Relaxed structures from a DFT study of an O vacancy near the interface of amorphous HfO2 on amorphous Al2O3

They can include metastable forms and reference structures, such as a clean host or a free molecule. Learned potentials proposed many of the starting structures, and made any amorphous part.

A reaction's end (Al52H2Hf40O157, charge +2), relaxed in r2SCAN:
251
Lattice="11 0 0 0 11 0 0 0 23.3476" pbc="T T T"
Al 3.309 7.14 0.025
O 0.756 4.493 0.161
Hf 0.06 6.525 0.229
Hf 1.185 9.459 0.327
Hf 4.683 2.275 0.44
O 9.666 3.077 0.523
O 3.745 5.428 0.542
O 2.418 0.132 0.558
O 7.118 7.253 0.647
Hf 8.162 1.845 0.829
Hf 4.492 9.974 0.982
O 10.053 8.195 1.144
Hf 8.078 8.929 1.077
O 1.746 7.577 1.182
O 4.411 7.79 1.352
O 8.568 10.975 1.497
O 7.483 4.955 1.563
O 0.953 1.897 1.663
Hf 5.362 5.781 1.81
O 6.3 9.792 1.784
O 4.394 1.123 2.025
O 5.052 3.733 1.957
O 10.2 5.628 2.03
Hf 0.053 3.726 2.136
O 0.879 9.798 2.363
Hf 2.273 0.645 2.728
O 7.05 1.761 2.663
O 3.447 9.888 2.705
O 1.65 4.329 3.028
Hf 2.905 7.937 3.065
Hf 10.688 8.209 3.121
O 8.423 8.993 3.159
Hf 8.427 5.232 3.293
Hf 7.329 10.855 3.322
O 3.938 6.236 3.38
O 9.506 3.449 3.535
O 6.59 6.42 3.478
Hf 5.185 2.572 3.64
O 1.204 7.049 3.662
O 3.346 1.789 4.092
O 9.405 6.907 4.189
O 7.024 3.977 4.324
O 1.117 0.818 4.395
O 8.861 0.523 4.501
O 4.416 4.16 4.596
Hf 2.509 5.122 4.579
Hf 7.421 7.917 4.687
O 6.307 9.721 4.716
O 10.752 9.069 4.947
Hf 8.284 2.486 5.014
O 3.108 8.368 5.021
O 6.327 1.573 5.164
Hf 10.642 0.019 5.43
Hf 5.695 5.528 5.467
O 1.737 3.485 5.584
O 7.723 6.035 5.744
O 5.679 7.526 5.786
O 4.036 0.178 6.015
Hf 2.467 1.552 5.984
O 1.263 6.082 6.039
Hf 4.56 9.221 5.974
Hf 10.427 7.164 6.104
O 10.167 2.008 6.233
O 8.524 8.576 6.186
O 10.014 5.057 6.272
O 3.785 5.632 6.582
O 4.08 2.695 6.787
O 1.287 10.964 6.795
O 8.048 3.183 6.875
Hf 5.489 1.203 7.128
Hf 0.569 4.025 7.104
O 9.764 10.585 7.337
O 6.201 4.971 7.402
O 0.777 8.217 7.36
O 7.546 0.787 7.495
Hf 8.311 5.112 7.474
Hf 7.82 9.795 7.527
Hf 2.416 6.963 7.581
O 5.784 10.022 7.629
O 3.649 8.616 7.831
O 1.533 2.307 7.912
O 9.47 6.949 7.876
Hf 9.232 1.748 8.048
Hf 4.512 4.17 8.124
O 1.666 5.175 8.334
Hf 0.51 9.985 8.348
O 3.908 0.655 8.591
O 10.004 3.635 8.568
O 5.68 2.576 8.699
O 4.166 5.973 9.317
O 8.323 9.22 9.328
O 10.554 0.702 9.401
Hf 4.362 9.832 9.362
Hf 2.444 1.607 9.578
O 8.354 5.553 9.592
O 3.183 3.526 9.651
O 2.022 10.358 9.744
O 1.893 7.193 9.804
Hf 9.306 7.448 9.839
O 8.033 2.363 9.862
O 5.89 8.454 10.015
O 10.884 8.717 9.963
O 5.918 0.002 10.332
Hf 2.412 5.29 10.267
Hf 9.097 3.843 10.479
Hf 5.838 2.106 10.675
O 0.581 4.388 10.741
Hf 4.803 7.059 10.901
O 5.622 4.086 11
H 0.134 5.237 11.032
O 3.628 8.766 11.049
Hf 7.268 9.72 11.094
O 3.894 1.579 11.18
Hf 1.545 8.743 11.231
H 10.368 6.348 11.286
Hf 10.397 0.604 11.385
O 1.348 1.649 11.418
O 8.394 7.957 11.538
O 8.415 0.272 11.737
O 10.079 2.606 11.8
O 3.276 6.056 11.98
Al 0.703 3.272 12.22
O 8.294 4.569 12.19
O 6.256 6.527 12.165
O 0.179 9.998 12.235
Al 6.535 4.764 12.27
O 6.673 2.14 12.621
Al 2.886 1.375 12.661
O 1.166 7.408 12.827
Al 10.707 6.402 13.016
O 6.841 9.195 13.014
Al 7.537 7.45 13.057
O 0.331 4.769 13.231
Al 8.292 1.413 13.274
O 2.137 3.027 13.301
O 2.255 10.712 13.256
O 4.386 0.794 13.622
O 10.042 0.815 13.629
Al 2.838 6.683 13.648
O 9.051 6.519 13.701
O 6.642 4.578 14.02
O 3.606 8.304 13.968
Al 0.526 10.721 13.99
Al 5.793 1.669 14.129
Al 8.437 4.586 14.088
O 8.823 2.861 14.261
Al 3.698 10.173 14.255
O 7.172 0.568 14.499
O 4.425 5.927 14.463
Al 1.53 4.123 14.733
Al 6.902 9.821 14.689
O 6.781 7.369 14.776
O 0.939 1.244 15.031
Al 10.329 2.138 15.019
O 1.984 5.879 15.047
Al 4.95 7.623 15.02
Al 5.372 4.647 15.216
O 10.923 9.65 15.243
O 5.25 9.585 15.297
O 5.289 2.811 15.427
O 10.926 3.793 15.515
O 8.293 9.216 15.603
O 8.508 5.208 15.844
O 3.198 10.909 15.791
Al 8.271 7.336 15.889
O 2.533 3.265 15.98
Al 2.316 1.417 16.079
O 10.047 7.098 16.231
O 9.65 1.209 16.338
Al 9.354 10.423 16.411
Al 10.315 5.215 16.513
Al 0.118 8.474 16.542
O 4.331 7.368 16.665
Al 2.363 6.307 16.821
O 5.888 4.948 16.92
Al 4.398 10.346 17.038
Al 5.564 2.396 17.199
O 1.689 7.956 17.17
O 7.299 2.891 17.368
Al 7.669 4.712 17.366
O 0.817 5.541 17.378
O 5.413 0.719 17.47
O 7.412 7.175 17.483
Al 8.534 1.668 17.595
O 8.052 10.983 17.645
O 10.383 9.694 17.666
O 2.584 1.612 17.777
Al 2.607 3.448 17.796
Al 5.654 7.619 17.806
O 3.265 5.216 17.922
O 9.659 4.445 18.01
O 5.543 9.329 18.018
O 2.99 10.114 18.202
O 4.473 3.192 18.439
Al 4.967 4.999 18.506
Al 2.166 8.694 18.707
Al 6.841 10.309 18.699
O 1.235 3.566 18.961
Al 0.223 5.052 19.05
O 7.644 5.151 19.105
O 9.144 2.092 19.161
O 5.38 6.614 19.199
Al 2.722 0.538 19.267
Al 8.02 7.017 19.297
Al 10.729 10.4 19.259
O 0.885 0.672 19.526
O 9.733 6.966 19.546
O 7.617 8.892 19.516
Al 8.859 3.881 19.627
O 0.738 9.029 19.71
O 3.105 7.926 19.949
O 1.139 6.287 19.976
O 6.728 0.456 20.132
Al 1.029 2.328 20.207
O 2.779 2.001 20.329
O 5.385 4.46 20.305
Al 4.008 3.221 20.407
O 9.481 10.813 20.408
Al 0.037 7.596 20.468
Al 8.289 1.309 20.561
O 10.325 4.249 20.566
O 3.805 10.651 20.553
Al 2.713 6.317 20.787
O 7.892 3.088 20.928
Al 5.747 6.118 21.015
O 3.002 4.537 21.129
O 7.295 7 21.054
Al 7.26 8.747 21.226
Al 4.002 8.899 21.16
Al 5.303 0.321 21.28
O 5.096 2.258 21.445
O 5.676 9.387 21.59
Al 6.407 3.509 21.678
O 4.333 6.97 21.743
O 0.477 2.4 21.912
Al 9.558 10.647 22.149
O 0.115 8.108 22.191
O 8.486 1.021 22.341
Al 10.381 3.855 22.355
O 1.942 6.334 22.434
O 8.419 9.317 22.443
O 6.374 5.116 22.458
O 9.452 5.539 22.726
O 3.119 8.956 22.796
Al 2.505 4.545 22.898
O 0.094 10.958 22.909
O 5.158 0.393 23.058
O 2.816 2.779 23.236
Al 1.338 1.522 23.273
O 6.619 2.729 23.332
Al 7.786 5.752 23.315

A reaction's end (Al52H2Hf40O157, charge +2), relaxed in r2SCAN:
251
Lattice="11 0 0 0 11 0 0 0 23.3476" pbc="T T T"
Al 3.335 7.13 0.035
O 0.769 4.484 0.16
Hf 0.071 6.518 0.244
Hf 1.196 9.455 0.332
Hf 4.699 2.253 0.449
O 9.677 3.066 0.509
O 3.766 5.417 0.547
O 2.421 0.125 0.556
O 7.139 7.239 0.633
Hf 8.172 1.836 0.821
Hf 4.497 9.966 1.001
O 10.057 8.191 1.141
Hf 8.078 8.921 1.057
O 1.752 7.572 1.184
O 4.421 7.784 1.367
O 8.582 10.97 1.484
O 7.473 4.939 1.569
O 0.961 1.898 1.662
O 6.312 9.782 1.782
Hf 5.349 5.776 1.854
O 4.399 1.105 2.031
O 5.051 3.721 1.962
O 10.184 5.609 2.019
Hf 0.048 3.721 2.147
O 0.869 9.803 2.356
O 7.045 1.751 2.65
Hf 2.273 0.653 2.743
O 3.43 9.886 2.702
O 1.634 4.36 3.031
Hf 2.869 7.943 3.078
Hf 10.645 8.259 3.136
O 8.429 8.993 3.15
Hf 8.422 5.23 3.296
Hf 7.343 10.855 3.32
O 3.901 6.243 3.385
O 9.502 3.443 3.54
O 6.585 6.417 3.481
Hf 5.18 2.575 3.654
O 1.148 7.082 3.693
O 3.332 1.824 4.085
O 9.387 6.911 4.197
O 7.036 3.989 4.346
O 1.118 0.816 4.41
O 8.852 0.527 4.528
O 4.421 4.18 4.601
Hf 2.506 5.116 4.599
Hf 7.402 7.921 4.691
O 6.301 9.735 4.709
Hf 8.281 2.497 5.048
O 3.082 8.416 5.003
O 10.748 9.098 4.971
O 6.319 1.603 5.178
Hf 10.644 0.05 5.472
Hf 5.672 5.531 5.534
O 1.725 3.486 5.569
O 7.68 6.07 5.777
O 5.636 7.537 5.767
O 4.035 0.208 5.973
Hf 2.466 1.57 6.016
Hf 4.533 9.243 5.975
O 1.292 6.071 6.094
Hf 10.488 7.179 6.088
O 10.166 2.036 6.25
O 8.51 8.633 6.156
O 10.006 5.087 6.251
O 3.766 5.616 6.636
O 4.069 2.74 6.812
O 1.282 10.979 6.821
O 8.06 3.226 6.899
Hf 5.461 1.237 7.137
Hf 0.558 4.048 7.093
O 0.808 8.215 7.398
O 9.765 10.636 7.396
O 7.542 0.861 7.479
O 6.173 4.985 7.465
Hf 8.305 5.152 7.465
Hf 7.789 9.873 7.46
O 5.758 10.07 7.597
Hf 2.432 6.93 7.707
O 9.46 7 7.822
O 3.647 8.622 7.847
O 1.541 2.346 7.895
Hf 9.242 1.781 8.088
Hf 4.47 4.193 8.212
O 1.554 5.181 8.425
Hf 0.525 9.979 8.382
O 3.825 0.679 8.516
O 10.036 3.667 8.564
O 5.658 2.594 8.722
O 4.015 5.982 9.304
O 8.27 9.28 9.257
O 10.661 0.802 9.441
Hf 4.315 9.882 9.358
Hf 2.404 1.624 9.593
O 8.374 5.608 9.564
Hf 9.239 7.551 9.746
O 2.041 10.303 9.74
O 3.083 3.538 9.764
O 8.113 2.417 9.895
O 1.862 7.216 9.901
O 5.802 8.496 10.019
O 10.841 8.73 9.984
O 5.985 0.05 10.173
Hf 2.147 5.238 10.402
Hf 9.198 3.978 10.463
Hf 5.974 2.115 10.658
O 0.257 4.804 10.944
Hf 4.661 7.092 10.86
O 5.619 4.057 11.033
Hf 7.25 9.785 11.044
O 4.008 1.407 11.072
O 3.59 8.837 11.099
Hf 1.514 8.731 11.328
Hf 10.481 0.763 11.43
H 10.414 6.5 11.354
O 8.183 7.952 11.4
O 1.516 1.39 11.521
O 8.449 0.301 11.728
H 9.83 6.873 11.668
O 10.178 2.745 11.883
O 3.183 6.122 11.986
O 8.265 4.68 12.145
O 6.098 6.556 12.172
O 0.119 10.025 12.204
Al 6.506 4.827 12.278
Al 3 0.864 12.403
Al 0.212 4.042 12.544
O 6.662 2.06 12.663
O 1.057 7.405 13.033
Al 7.349 7.578 12.976
O 6.734 9.294 12.974
O 1.77 3.855 13.227
O 2.297 10.349 13.166
Al 8.269 1.312 13.325
O 4.333 0.651 13.607
O 10.326 5.151 13.621
O 10.034 0.748 13.663
Al 2.759 6.58 13.668
O 8.86 7.242 13.834
Al 0.55 10.659 13.914
Al 8.57 4.503 13.998
O 6.728 4.59 14.024
Al 10.591 6.888 13.954
O 3.575 8.163 14.037
Al 5.755 1.548 14.112
O 8.863 2.78 14.27
Al 3.69 9.996 14.306
O 7.145 0.49 14.548
O 4.373 5.76 14.488
Al 6.848 9.731 14.718
O 1.093 1.238 14.822
O 6.626 7.456 14.764
Al 1.678 4.111 14.94
Al 10.415 2.051 14.961
Al 4.867 7.456 15.043
Al 5.428 4.542 15.188
O 1.946 5.884 15.151
O 10.998 9.62 15.205
O 5.194 9.565 15.341
O 5.336 2.72 15.401
O 0.059 3.661 15.558
Al 8.274 7.322 15.65
O 8.28 9.208 15.644
O 8.608 5.256 15.755
O 10.338 7.067 15.822
O 3.147 10.799 15.794
Al 2.355 1.342 16.043
O 2.696 3.177 15.997
O 9.79 1.162 16.346
Al 9.345 10.4 16.426
Al 10.386 5.099 16.454
Al 0.224 8.491 16.518
O 4.311 7.269 16.706
O 5.925 4.908 16.885
Al 2.411 6.302 16.904
Al 4.423 10.287 17.018
Al 5.648 2.342 17.182
O 1.736 7.948 17.216
O 7.373 2.891 17.322
Al 7.729 4.77 17.314
O 0.804 5.556 17.398
O 7.513 7.082 17.372
O 5.45 0.662 17.465
O 8.1 0.023 17.64
Al 8.639 1.696 17.563
O 10.401 9.63 17.643
Al 5.731 7.559 17.747
O 2.571 1.536 17.753
Al 2.676 3.354 17.84
O 9.647 4.411 17.941
O 3.277 5.146 17.966
O 5.601 9.267 17.96
O 3.05 10.078 18.225
O 4.531 3.131 18.407
Al 5.011 4.952 18.487
Al 6.854 10.314 18.643
Al 2.206 8.683 18.748
O 1.225 3.53 18.921
Al 0.232 5.043 19.054
O 7.672 5.139 19.081
O 9.21 2.077 19.155
O 5.446 6.581 19.154
Al 2.745 0.504 19.271
Al 8.069 6.996 19.254
Al 10.742 10.363 19.251
O 7.667 8.876 19.441
O 0.906 0.63 19.53
O 9.793 6.922 19.477
Al 8.861 3.857 19.597
O 0.755 9.003 19.714
O 1.175 6.256 19.986
O 3.139 7.896 19.968
O 6.745 0.43 20.105
Al 1.029 2.302 20.184
O 2.794 2.007 20.272
O 5.388 4.444 20.285
Al 4.027 3.21 20.427
O 9.493 10.785 20.393
Al 8.307 1.286 20.532
O 10.322 4.244 20.542
Al 0.063 7.56 20.466
O 3.808 10.64 20.575
Al 2.747 6.291 20.806
O 7.88 3.051 20.871
Al 5.798 6.109 20.985
O 7.339 7.006 21
O 3.017 4.513 21.148
Al 7.302 8.751 21.163
Al 4.035 8.877 21.172
Al 5.328 0.297 21.276
O 5.111 2.235 21.44
O 5.714 9.376 21.538
Al 6.426 3.486 21.667
O 4.378 6.947 21.741
O 0.497 2.396 21.895
Al 9.569 10.641 22.141
O 0.118 8.079 22.183
O 8.5 1.02 22.319
Al 10.399 3.853 22.347
O 6.439 5.103 22.403
O 1.97 6.327 22.443
O 8.428 9.312 22.421
O 9.469 5.526 22.72
O 3.148 8.94 22.802
Al 2.52 4.533 22.914
O 0.106 10.947 22.897
O 5.176 0.369 23.058
O 2.834 2.762 23.237
Al 1.347 1.516 23.274
O 6.629 2.723 23.323
Al 7.805 5.727 23.33

A reaction's end (Al52H2Hf40O157, charge +2), relaxed in HSE06:
251
Lattice="11 0 0 0 11 0 0 0 23.3476" pbc="T T T"
Al 3.286 7.2 0.041
O 0.74 4.559 0.155
Hf 0.026 6.6 0.227
Hf 1.172 9.544 0.361
Hf 4.681 2.322 0.453
O 9.665 3.111 0.507
O 3.741 5.492 0.536
O 2.394 0.207 0.565
O 7.121 7.308 0.602
Hf 8.168 1.869 0.798
Hf 4.495 10.017 1.019
O 10.042 8.278 1.125
Hf 8.054 8.989 1.059
O 1.718 7.644 1.175
O 4.4 7.855 1.357
O 8.579 0.013 1.469
O 7.427 5.012 1.55
O 0.972 1.975 1.697
O 6.305 9.854 1.819
Hf 5.313 5.857 1.875
O 4.393 1.174 2.032
O 5.037 3.786 1.961
O 10.155 5.681 1.996
Hf 0.069 3.814 2.138
O 0.838 9.885 2.363
O 7.056 1.792 2.612
O 3.397 9.955 2.687
Hf 2.341 0.766 2.773
O 1.618 4.439 3.073
Hf 2.837 8.018 3.102
Hf 10.612 8.371 3.133
O 8.431 9.043 3.152
Hf 8.405 5.284 3.257
O 3.856 6.299 3.328
Hf 7.384 10.914 3.365
O 9.534 3.516 3.508
O 6.594 6.473 3.504
Hf 5.266 2.657 3.646
O 1.11 7.22 3.713
O 3.44 1.908 4.129
O 9.37 6.955 4.19
O 7.107 4.011 4.345
O 8.974 0.606 4.468
O 1.275 0.842 4.485
O 4.52 4.259 4.619
Hf 2.606 5.142 4.621
Hf 7.434 7.95 4.734
O 6.403 9.779 4.77
Hf 8.398 2.554 5.015
O 3.148 8.493 5.007
O 10.727 9.168 4.976
O 6.464 1.601 5.114
Hf 10.751 0.101 5.469
O 1.903 3.503 5.605
Hf 5.689 5.565 5.687
O 5.723 7.604 5.839
O 4.2 0.25 5.892
O 7.697 6.104 5.86
O 1.28 6.039 6.048
Hf 10.466 7.152 6.045
Hf 2.633 1.599 6.117
Hf 4.582 9.264 6.057
O 10.277 2.094 6.203
O 10.021 5.063 6.173
O 8.577 8.61 6.229
O 3.785 5.915 6.452
O 1.36 0.001 6.867
O 8.13 3.187 6.912
Hf 5.636 1.217 7.039
O 4.325 2.812 6.992
Hf 0.642 4.127 7.022
O 0.845 8.189 7.304
O 7.717 0.841 7.446
O 9.865 10.668 7.416
Hf 8.374 5.115 7.487
Hf 7.883 9.859 7.535
O 6.224 4.936 7.556
Hf 2.506 6.99 7.596
O 5.846 10.14 7.647
O 1.566 2.419 7.848
O 9.546 6.91 7.853
O 3.669 8.699 7.883
Hf 9.409 1.827 8.025
O 3.703 0.703 8.306
Hf 0.564 9.883 8.333
O 1.639 5.259 8.387
O 10.117 3.769 8.513
Hf 4.896 3.901 8.688
O 5.984 2.251 8.822
O 8.403 9.267 9.33
O 4.252 5.766 9.448
O 10.867 0.861 9.466
Hf 2.292 1.506 9.482
Hf 4.309 10.097 9.474
O 8.351 5.486 9.563
O 1.986 10.279 9.72
O 3.185 3.356 9.843
Hf 9.318 7.347 9.804
O 2.242 7.237 9.872
O 10.95 8.567 9.929
O 8.55 2.367 9.965
O 5.768 8.536 10.038
O 6.115 0.035 10.193
Hf 2.321 5.186 10.273
Hf 9.605 4.161 10.534
Hf 6.71 1.909 10.663
O 3.819 0.727 10.795
O 5.918 3.833 10.787
O 0.691 4.164 10.83
H 10.404 6.069 10.752
Hf 4.547 7.161 10.86
Hf 7.227 9.581 11.005
O 3.58 8.942 11.198
Hf 1.51 8.681 11.287
Hf 10.232 0.707 11.36
O 8.237 7.822 11.427
O 8.248 0.376 11.699
O 1.577 1.501 11.687
O 10.228 2.602 12.008
O 3.19 6.029 11.995
O 8.372 4.614 12.138
Al 6.593 4.768 12.107
O 6.079 6.482 12.066
O 0.05 10.06 12.092
Al 0.919 3.048 12.152
Al 3.011 0.562 12.288
O 6.598 2.049 12.735
O 1.033 7.377 12.897
Al 7.318 7.492 12.978
O 6.715 9.215 12.951
O 2.182 10.252 13.182
Al 8.161 1.25 13.442
O 1.646 3.915 13.386
O 4.269 0.554 13.537
H 10.994 4.98 13.453
Al 2.683 6.532 13.631
O 9.861 0.577 13.721
O 6.693 4.593 13.899
O 10.263 5.459 13.86
O 8.8 7.403 13.924
Al 0.431 10.532 13.861
Al 8.543 4.483 13.997
Al 10.578 7.316 14.04
O 3.511 8.111 14.028
Al 5.635 1.487 14.114
O 8.785 2.745 14.265
Al 3.589 9.926 14.325
O 4.312 5.726 14.496
O 7.006 0.413 14.575
Al 6.735 9.627 14.7
O 6.538 7.465 14.772
O 0.11 9.046 14.827
O 0.9 1.084 14.897
Al 10.293 2.006 14.973
Al 1.519 4.167 15.073
Al 5.421 4.53 15.117
Al 4.774 7.398 15.051
O 1.874 5.935 15.153
O 5.266 2.711 15.368
O 5.088 9.539 15.351
O 10.897 3.638 15.572
O 8.464 5.237 15.746
Al 8.198 7.331 15.701
O 8.156 9.241 15.725
O 3.07 10.818 15.771
O 2.549 3.143 16.013
O 10.099 7.087 16.044
Al 2.221 1.322 16.057
O 9.562 1.175 16.346
Al 10.249 5.157 16.428
Al 0.107 8.48 16.522
Al 9.005 10.484 16.585
O 4.202 7.276 16.713
O 5.832 4.917 16.846
Al 2.344 6.326 16.899
Al 4.326 10.309 17.013
Al 5.545 2.364 17.17
O 1.621 7.951 17.227
Al 7.617 4.811 17.326
O 0.746 5.503 17.332
O 7.254 2.938 17.352
O 7.384 7.101 17.386
O 5.34 0.685 17.47
O 10.381 9.811 17.473
Al 8.532 1.797 17.617
O 7.936 0.133 17.793
O 2.489 1.53 17.758
Al 2.602 3.349 17.849
Al 5.618 7.587 17.755
O 9.558 4.463 17.945
O 3.186 5.15 17.953
O 5.483 9.294 17.974
O 2.952 10.097 18.214
O 4.446 3.153 18.384
Al 4.915 4.967 18.461
Al 2.11 8.704 18.739
Al 6.678 10.36 18.721
O 1.155 3.534 18.925
Al 0.18 5.044 19.02
O 7.583 5.181 19.088
O 5.332 6.595 19.143
O 9.171 2.139 19.172
Al 10.68 10.436 19.198
Al 2.688 0.527 19.277
Al 7.965 7.038 19.254
O 7.547 8.927 19.443
O 9.683 6.993 19.459
O 0.856 0.659 19.558
Al 8.795 3.924 19.613
O 0.615 9.025 19.615
O 1.095 6.297 19.943
O 3.027 7.964 19.991
O 6.654 0.491 20.151
Al 0.984 2.331 20.208
O 2.747 2.044 20.26
O 5.31 4.469 20.268
O 9.429 10.816 20.348
Al 10.966 7.594 20.436
Al 8.247 1.326 20.529
Al 3.951 3.264 20.456
O 10.267 4.292 20.543
O 3.759 10.68 20.561
O 7.804 3.085 20.847
Al 2.66 6.349 20.802
Al 5.716 6.137 20.969
O 7.245 7.053 20.982
O 2.94 4.574 21.143
Al 7.229 8.792 21.177
Al 3.971 8.917 21.183
Al 5.251 0.347 21.305
O 5.031 2.298 21.476
O 5.646 9.426 21.548
Al 6.371 3.526 21.662
O 4.312 7.003 21.718
O 0.478 2.459 21.913
O 0.05 8.121 22.139
Al 9.547 10.668 22.102
O 8.5 1.063 22.292
Al 10.368 3.915 22.356
O 6.393 5.146 22.375
O 1.92 6.397 22.439
O 8.374 9.368 22.405
O 9.426 5.575 22.713
O 3.112 9.009 22.812
Al 2.489 4.608 22.92
O 0.077 10.99 22.869
O 5.141 0.425 23.07
O 2.812 2.843 23.248
Al 1.331 1.598 23.303
O 6.612 2.76 23.307
Al 7.756 5.783 23.308
